Relaxed structures from a DFT study of AlMe3 adsorbed on α-cristobalite SiO2(101) with 4.9 single silanols per nm²

They can include metastable forms and reference structures, such as a clean host or a free molecule. Learned potentials proposed many of the starting structures, and made any amorphous part.

A slab (AlC3H25O64Si32), relaxed in r2SCAN+rVV10 with the first 40 atoms held:
125
Lattice="12.8567 0 0 -2.0524 12.6918 0 0 0 29" pbc="T T F"
H 7.08 2.814 5
H 3.353 5.987 5
H -0.375 9.16 5
H 8.755 12.333 5
H 1.73 0.184 5.474
H 10.859 3.357 5.474
H 7.132 6.53 5.474
H 3.405 9.703 5.474
O 5.86 1.102 6.332
O 2.133 4.275 6.332
O 11.262 7.448 6.332
O 7.535 10.621 6.332
Si 6.589 2.542 6.355
Si 2.862 5.715 6.355
Si -0.866 8.888 6.355
Si 8.264 12.061 6.355
Si 2.254 0.294 6.843
O 9.267 0.518 6.773
Si 11.383 3.467 6.843
O 5.539 3.691 6.773
Si 7.656 6.64 6.843
O 1.812 6.864 6.773
Si 3.929 9.813 6.843
O 10.941 10.037 6.773
O 0 2.816 6.898
O 9.129 5.989 6.898
O 5.402 9.162 6.898
O 1.675 12.335 6.898
Si 5.232 0.017 7.345
O 2.383 1.84 7.29
Si 1.505 3.19 7.345
O 11.512 5.013 7.29
Si 10.634 6.363 7.345
O 7.785 8.186 7.29
Si 6.907 9.536 7.345
O 4.058 11.358 7.29
O 7.806 2.577 7.414
O 4.078 5.75 7.414
O 0.351 8.923 7.414
O 9.48 12.096 7.414
Si 9.105 1.723 7.833
O 10.41 2.672 7.866
Si 5.381 4.894 7.852
O 6.681 5.85 7.862
Si 1.65 8.066 7.857
O 2.954 9.02 7.863
Si 10.775 11.237 7.855
O -0.775 12.188 7.864
O 5.266 0.614 8.846
O 10.672 7.013 8.819
O 6.934 10.186 8.82
O 1.532 3.761 8.859
O 8.863 1.134 9.309
O 5.218 4.329 9.356
O 1.462 7.504 9.361
O 10.533 10.681 9.352
O 9.29 5.283 10.211
O 5.517 8.459 10.192
Si 4.587 0.363 10.286
Si 0.924 3.514 10.335
Si 10.032 6.72 10.266
Si 6.285 9.879 10.257
O 1.698 11.672 10.259
O 0.134 2.102 10.37
O 3.626 1.608 10.63
O 8.977 7.886 10.631
O 5.231 11.05 10.633
O -0.086 4.732 10.666
Si 9.413 1.319 10.811
Si 5.732 4.529 10.881
Si 1.952 7.697 10.896
Si 11.041 10.817 10.884
O 10.852 0.611 10.95
O -0.346 10.172 11.011
O 7.208 3.913 11.097
O 3.433 7.09 11.1
O 9.584 2.866 11.225
O 5.824 6.089 11.288
O 2.045 9.257 11.31
O 5.737 0.298 11.433
Si 12.348 1.036 11.405
Si 8.762 4.253 11.351
O 11.202 6.741 11.38
Si 4.976 7.46 11.359
O 7.443 9.902 11.379
Si 1.166 10.61 11.373
O -1.696 12.36 11.36
O 2.089 3.522 11.461
Si 5.072 12.231 11.711
O 8.334 0.584 11.76
Si 3.452 2.718 11.805
O 4.705 3.738 11.837
Si -0.34 5.886 11.774
O 0.929 6.883 11.849
Si 8.744 9.021 11.764
O 10.022 10.004 11.843
O 8.989 4.92 12.817
O 5.161 8.204 12.797
O 12.356 1.735 12.87
O 1.344 11.222 12.86
H 1.055 12.122 13.046
O 3.312 1.981 13.24
H 9.894 4.892 13.159
O -0.717 5.211 13.207
H 6.048 8.18 13.181
O 8.363 8.33 13.185
O 5.101 11.563 13.231
H 4.798 10.65 13.344
H 8.75 7.473 13.39
H 11.771 1.354 13.54
H -0.244 4.413 13.464
H 4.107 1.942 13.792
H 6.313 1.809 13.852
H 8.011 12.43 13.922
H 9.566 1.438 14.09
C 9.545 0.454 14.572
H 5.284 0.707 14.811
C 6.248 1.233 14.784
Al 5.623 12.549 14.907
H 10.114 0.521 15.506
H 6.252 1.953 15.607
H 6.092 10.243 15.978
H 4.374 10.619 16.112
C 5.378 11.055 16.158
H 5.528 11.363 17.197

A slab (AlC3H25O64Si32), relaxed in r2SCAN+rVV10 with the first 40 atoms held:
125
Lattice="12.8567 0 0 -2.0524 12.6918 0 0 0 29" pbc="T T F"
H 7.08 2.814 5
H 3.353 5.987 5
H -0.375 9.16 5
H 8.755 12.333 5
H 1.73 0.184 5.474
H 10.859 3.357 5.474
H 7.132 6.53 5.474
H 3.405 9.703 5.474
O 5.86 1.102 6.332
O 2.133 4.275 6.332
O 11.262 7.448 6.332
O 7.535 10.621 6.332
Si 6.589 2.542 6.355
Si 2.862 5.715 6.355
Si -0.866 8.888 6.355
Si 8.264 12.061 6.355
Si 2.254 0.294 6.843
O 9.267 0.518 6.773
Si 11.383 3.467 6.843
O 5.539 3.691 6.773
Si 7.656 6.64 6.843
O 1.812 6.864 6.773
Si 3.929 9.813 6.843
O 10.941 10.037 6.773
O 0 2.816 6.898
O 9.129 5.989 6.898
O 5.402 9.162 6.898
O 1.675 12.335 6.898
Si 5.232 0.017 7.345
O 2.383 1.84 7.29
Si 1.505 3.19 7.345
O 11.512 5.013 7.29
Si 10.634 6.363 7.345
O 7.785 8.186 7.29
Si 6.907 9.536 7.345
O 4.058 11.358 7.29
O 7.806 2.577 7.414
O 4.078 5.75 7.414
O 0.351 8.923 7.414
O 9.48 12.096 7.414
Si 1.654 8.066 7.847
Si 10.78 11.235 7.85
Si 9.107 1.72 7.851
O 10.41 2.674 7.865
Si 5.373 4.89 7.851
O 6.679 5.842 7.864
O 2.952 9.025 7.861
O -0.779 12.197 7.864
O 5.257 0.672 8.819
O 1.495 3.827 8.828
O 10.667 6.99 8.831
O 6.92 10.18 8.826
O 5.138 4.303 9.337
O 1.493 7.484 9.343
O 10.598 10.633 9.337
O 8.936 1.142 9.35
O 1.72 11.731 10.225
Si 4.581 0.44 10.26
Si 0.868 3.657 10.299
O 9.173 5.383 10.269
Si 9.998 6.774 10.281
O 5.516 8.524 10.288
Si 6.282 9.95 10.289
O 0.09 2.233 10.373
O 3.573 1.656 10.597
O -0.131 4.872 10.636
O 8.998 8.003 10.59
O 5.269 11.16 10.637
Si 9.398 1.382 10.883
Si 5.675 4.499 10.852
Si 1.997 7.739 10.861
Si 11.095 10.843 10.864
O 7.139 3.847 10.998
O 3.449 7.096 11.129
O -0.287 10.247 11.109
O 10.868 0.758 11.153
O 9.531 2.947 11.242
O 5.821 6.063 11.216
O 2.133 9.313 11.186
O -1.651 12.427 11.184
O 5.736 0.435 11.391
Si 12.418 1.086 11.371
O 2.066 3.693 11.382
Si 8.651 4.299 11.354
O 11.15 6.786 11.417
Si 5.003 7.445 11.392
O 7.461 9.99 11.397
Si 1.254 10.655 11.35
Si 3.35 2.78 11.743
O 8.34 0.617 11.833
Si -0.339 6.009 11.784
O 0.92 7.023 11.827
Si 8.769 9.107 11.757
O 10.057 10.084 11.838
Si 5.023 12.302 11.763
O 4.652 3.729 11.852
O 8.786 4.984 12.817
O 1.464 11.307 12.826
O -0.191 1.609 12.933
O 5.22 8.047 12.882
O 2.903 2.073 13.143
H 0.739 1.795 13.167
O -0.538 5.348 13.247
H 6.13 8.06 13.207
O 8.412 8.369 13.16
H 2.354 11.24 13.197
O 4.679 11.651 13.211
H 8.841 7.525 13.346
H 3.351 1.268 13.424
H 9.145 4.425 13.525
H 8.244 12.044 13.504
H 5.318 11.06 13.618
H 0.228 5.268 13.819
H 9.402 2.429 13.958
H 10.728 3.624 14.151
H 9.656 11.379 14.325
C 8.878 12.145 14.392
Al 11.623 1.283 14.633
C 10.263 2.724 14.567
H 8.253 11.877 15.253
H 9.891 2.969 15.567
H 1.098 0.833 15.685
H 0.759 2.56 15.725
C 0.301 1.57 15.836
H 0.01 1.489 16.888

A slab (AlC3H25O64Si32), relaxed in r2SCAN+rVV10 with the first 40 atoms held:
125
Lattice="12.8567 0 0 -2.0524 12.6918 0 0 0 29" pbc="T T F"
H 7.08 2.814 5
H 3.353 5.987 5
H -0.375 9.16 5
H 8.755 12.333 5
H 1.73 0.184 5.474
H 10.859 3.357 5.474
H 7.132 6.53 5.474
H 3.405 9.703 5.474
O 5.86 1.102 6.332
O 2.133 4.275 6.332
O 11.262 7.448 6.332
O 7.535 10.621 6.332
Si 6.589 2.542 6.355
Si 2.862 5.715 6.355
Si -0.866 8.888 6.355
Si 8.264 12.061 6.355
Si 2.254 0.294 6.843
O 9.267 0.518 6.773
Si 11.383 3.467 6.843
O 5.539 3.691 6.773
Si 7.656 6.64 6.843
O 1.812 6.864 6.773
Si 3.929 9.813 6.843
O 10.941 10.037 6.773
O 0 2.816 6.898
O 9.129 5.989 6.898
O 5.402 9.162 6.898
O 1.675 12.335 6.898
Si 5.232 0.017 7.345
O 2.383 1.84 7.29
Si 1.505 3.19 7.345
O 11.512 5.013 7.29
Si 10.634 6.363 7.345
O 7.785 8.186 7.29
Si 6.907 9.536 7.345
O 4.058 11.358 7.29
O 7.806 2.577 7.414
O 4.078 5.75 7.414
O 0.351 8.923 7.414
O 9.48 12.096 7.414
Si 9.109 1.72 7.848
Si 5.378 4.889 7.849
O 10.407 2.679 7.862
O 6.676 5.852 7.864
Si 1.652 8.066 7.85
O 2.955 9.02 7.864
Si 10.776 11.236 7.851
O -0.775 12.188 7.864
O 5.264 0.644 8.831
O 1.518 3.835 8.826
O 10.659 7.02 8.818
O 6.898 10.174 8.827
O 8.948 1.138 9.343
O 5.197 4.287 9.337
O 10.54 10.65 9.337
O 1.482 7.489 9.351
O 9.175 5.388 10.225
Si 4.595 0.431 10.281
O 0.114 2.181 10.289
Si 0.881 3.607 10.289
Si 9.983 6.788 10.259
Si 6.269 10.005 10.298
O 1.717 11.732 10.271
O 5.489 8.582 10.371
O 3.597 1.661 10.591
O -0.132 4.818 10.636
O 8.975 8.005 10.595
O 5.272 11.222 10.634
Si 9.451 1.395 10.861
Si 5.693 4.5 10.863
Si 1.944 7.73 10.884
Si 11.076 10.846 10.853
O -0.316 10.195 11
O 10.904 0.753 11.13
O 7.168 3.903 11.109
O 9.588 2.97 11.185
O 5.805 6.084 11.18
O 3.413 7.106 11.156
O 2.077 9.295 11.241
O -1.634 12.41 11.215
Si 8.709 4.312 11.35
O 5.747 0.442 11.418
Si 12.458 1.101 11.392
O 2.059 3.647 11.397
O 11.138 6.784 11.39
Si 4.964 7.435 11.369
O 7.467 10.04 11.381
Si 1.196 10.647 11.356
Si 8.751 9.128 11.741
O 8.374 0.68 11.827
Si 3.367 2.765 11.757
O 4.655 3.742 11.838
Si -0.379 5.959 11.762
O 0.885 6.965 11.834
Si 5.064 12.357 11.783
O 10.053 10.078 11.851
O 8.92 4.964 12.825
O 1.331 11.331 12.818
O -0.181 1.703 12.883
O 5.217 7.958 12.931
O 8.305 8.418 13.141
H 0.73 1.717 13.208
O 3.011 2.027 13.161
H 9.81 4.897 13.196
O -0.724 5.306 13.209
H 6.148 8.142 13.163
O 4.864 11.695 13.246
H 3.439 1.184 13.347
H 8.752 7.613 13.42
H 2.847 5.706 13.508
H 1.694 10.772 13.526
H -0.087 4.712 13.615
H 5.63 11.612 13.816
H 1.954 8.777 13.953
H 3.278 9.975 14.149
H 4.263 5.04 14.321
C 3.485 5.806 14.393
Al 4.177 7.636 14.632
C 2.814 9.074 14.563
H 2.863 5.536 15.255
H 2.439 9.317 15.563
H 6.503 7.186 15.696
H 6.174 8.916 15.711
C 5.71 7.93 15.834
H 5.416 7.866 16.887

A slab (AlC3H25O64Si32), relaxed in r2SCAN+rVV10 with the first 40 atoms held:
125
Lattice="12.8567 0 0 -2.0524 12.6918 0 0 0 29" pbc="T T F"
H 7.08 2.814 5
H 3.353 5.987 5
H -0.375 9.16 5
H 8.755 12.333 5
H 1.73 0.184 5.474
H 10.859 3.357 5.474
H 7.132 6.53 5.474
H 3.405 9.703 5.474
O 5.86 1.102 6.332
O 2.133 4.275 6.332
O 11.262 7.448 6.332
O 7.535 10.621 6.332
Si 6.589 2.542 6.355
Si 2.862 5.715 6.355
Si -0.866 8.888 6.355
Si 8.264 12.061 6.355
Si 2.254 0.294 6.843
O 9.267 0.518 6.773
Si 11.383 3.467 6.843
O 5.539 3.691 6.773
Si 7.656 6.64 6.843
O 1.812 6.864 6.773
Si 3.929 9.813 6.843
O 10.941 10.037 6.773
O 0 2.816 6.898
O 9.129 5.989 6.898
O 5.402 9.162 6.898
O 1.675 12.335 6.898
Si 5.232 0.017 7.345
O 2.383 1.84 7.29
Si 1.505 3.19 7.345
O 11.512 5.013 7.29
Si 10.634 6.363 7.345
O 7.785 8.186 7.29
Si 6.907 9.536 7.345
O 4.058 11.358 7.29
O 7.806 2.577 7.414
O 4.078 5.75 7.414
O 0.351 8.923 7.414
O 9.48 12.096 7.414
Si 5.381 4.893 7.849
Si 1.651 8.062 7.848
Si 9.1 1.717 7.851
O 10.407 2.668 7.865
O 6.679 5.852 7.861
O 2.949 9.024 7.864
Si 10.783 11.239 7.851
O -0.773 12.196 7.864
O 5.215 0.667 8.821
O 1.536 3.818 8.831
O 10.645 7.006 8.826
O 6.937 10.19 8.819
O 8.86 1.131 9.338
O 5.217 4.314 9.345
O 1.465 7.453 9.332
O 10.631 10.662 9.354
O 5.458 8.552 10.224
Si 4.592 0.49 10.293
O 0.032 2.224 10.27
Si 0.87 3.61 10.283
O 9.242 5.35 10.292
Si 10.005 6.777 10.289
Si 6.26 9.955 10.259
O 1.768 11.754 10.356
O 3.579 1.69 10.645
O -0.129 4.841 10.593
O 8.995 7.99 10.635
O 5.249 11.17 10.589
Si 9.387 1.326 10.856
Si 5.711 4.561 10.87
Si 1.967 7.67 10.855
Si 11.081 10.906 10.89
O 10.855 0.675 11.002
O 7.168 3.922 11.129
O 3.441 7.072 11.098
O 9.537 2.888 11.224
O 5.855 6.135 11.199
O 2.082 9.255 11.163
O -0.301 10.308 11.194
O -1.663 12.477 11.245
Si 12.363 1.136 11.343
Si 4.98 7.48 11.349
O 5.798 0.521 11.362
O 2.014 3.611 11.424
Si 8.719 4.274 11.396
O 11.185 6.824 11.397
O 7.415 9.959 11.391
Si 1.261 10.613 11.371
Si 5.017 12.294 11.734
Si 3.384 2.825 11.803
O 4.63 3.847 11.825
Si -0.361 5.947 11.756
O 0.926 6.926 11.838
Si 8.754 9.131 11.762
O 10.02 10.137 11.831
O 8.376 0.545 11.855
O 12.516 1.829 12.807
O 5.177 8.147 12.821
O 8.939 4.881 12.883
O 1.58 11.134 12.922
H 2.524 11.323 13.113
O 4.551 11.569 13.121
H 9.848 4.891 13.211
O -0.715 5.219 13.165
H 6.056 8.059 13.213
O 8.415 8.48 13.211
O 3.315 2.191 13.282
H -0.263 4.394 13.37
H 4.984 10.751 13.39
H 1.394 0.016 13.485
H -0.1 1.252 13.545
H 2.583 1.621 13.537
H 9.045 7.873 13.607
H -1.01 9.093 13.581
H 0.424 8.295 14.227
C -0.285 9.11 14.401
C -0.636 12.428 14.544
Al 0.59 10.857 14.649
H -1.662 12.186 14.843
H 1.752 0.588 15.144
H -0.837 8.848 15.312
H 2.856 10.173 15.694
H 2.701 11.929 15.707
C 2.145 10.994 15.839
H 1.853 10.96 16.893

A slab (H16O64Si32), relaxed in r2SCAN+rVV10 with the first 40 atoms held:
112
Lattice="12.8567 0 0 -2.0524 12.6918 0 0 0 25" pbc="T T F"
H 7.08 2.814 5
H 3.353 5.987 5
H -0.375 9.16 5
H 8.755 12.333 5
H 1.73 0.184 5.474
H 10.859 3.357 5.474
H 7.132 6.53 5.474
H 3.405 9.703 5.474
O 5.86 1.102 6.332
O 2.133 4.275 6.332
O 11.262 7.448 6.332
O 7.535 10.621 6.332
Si 6.589 2.542 6.355
Si 2.862 5.715 6.355
Si -0.866 8.888 6.355
Si 8.264 12.061 6.355
Si 2.254 0.294 6.843
O 9.267 0.518 6.773
Si 11.383 3.467 6.843
O 5.539 3.691 6.773
Si 7.656 6.64 6.843
O 1.812 6.864 6.773
Si 3.929 9.813 6.843
O 10.941 10.037 6.773
O 0 2.816 6.898
O 9.129 5.989 6.898
O 5.402 9.162 6.898
O 1.675 12.335 6.898
Si 5.232 0.017 7.345
O 2.383 1.84 7.29
Si 1.505 3.19 7.345
O 11.512 5.013 7.29
Si 10.634 6.363 7.345
O 7.785 8.186 7.29
Si 6.907 9.536 7.345
O 4.058 11.358 7.29
O 7.806 2.577 7.414
O 4.078 5.75 7.414
O 0.351 8.923 7.414
O 9.48 12.096 7.414
Si 9.103 1.719 7.846
Si 5.38 4.893 7.85
O 10.41 2.67 7.865
O 6.68 5.849 7.863
Si 1.649 8.065 7.856
O 2.953 9.019 7.864
Si 10.777 11.238 7.852
O -0.774 12.191 7.865
O 5.263 0.643 8.83
O 1.545 3.796 8.842
O 10.676 7.013 8.819
O 6.915 10.178 8.826
O 8.875 1.144 9.334
O 5.211 4.309 9.347
O 1.452 7.503 9.358
O 10.555 10.682 9.353
O 9.267 5.304 10.21
Si 4.621 0.393 10.283
O 0.121 2.131 10.296
Si 0.914 3.543 10.301
Si 10.022 6.736 10.261
O 5.489 8.522 10.269
Si 6.275 9.937 10.286
O 1.76 11.681 10.274
O 3.601 1.605 10.614
O -0.104 4.749 10.638
O 8.983 7.916 10.615
O 5.267 11.142 10.652
Si 9.411 1.331 10.846
Si 5.722 4.537 10.867
Si 1.949 7.688 10.892
Si 11.066 10.83 10.881
O 10.872 0.659 10.987
O -0.313 10.21 11.029
O 7.192 3.917 11.106
O 3.422 7.062 11.086
O 9.577 2.891 11.236
O 5.824 6.101 11.236
Si 8.745 4.271 11.349
O 2.056 9.245 11.308
O -1.677 12.382 11.343
O 5.779 0.408 11.406
Si 12.387 1.068 11.36
O 2.075 3.545 11.43
O 11.187 6.75 11.383
Si 4.957 7.459 11.377
O 7.463 9.935 11.382
Si 1.212 10.618 11.374
O 8.383 0.592 11.841
Si 3.435 2.731 11.763
O 4.682 3.756 11.832
Si -0.353 5.891 11.76
O 0.916 6.887 11.847
Si 8.758 9.046 11.756
O 10.046 10.023 11.841
Si 5.068 12.276 11.8
O 12.51 1.81 12.809
O 8.967 4.955 12.813
O 5.086 8.085 12.866
O 1.419 11.225 12.866
H 1.229 12.157 13.022
H 9.876 4.938 13.145
O 3.297 1.953 13.189
O -0.714 5.18 13.183
H 5.973 8.272 13.198
O 8.413 8.336 13.177
H -0.316 4.317 13.345
H 8.707 7.427 13.3
O 4.943 11.647 13.282
H 4.216 11.04 13.446
H 12.427 1.267 13.595
H 3.85 2.261 13.909
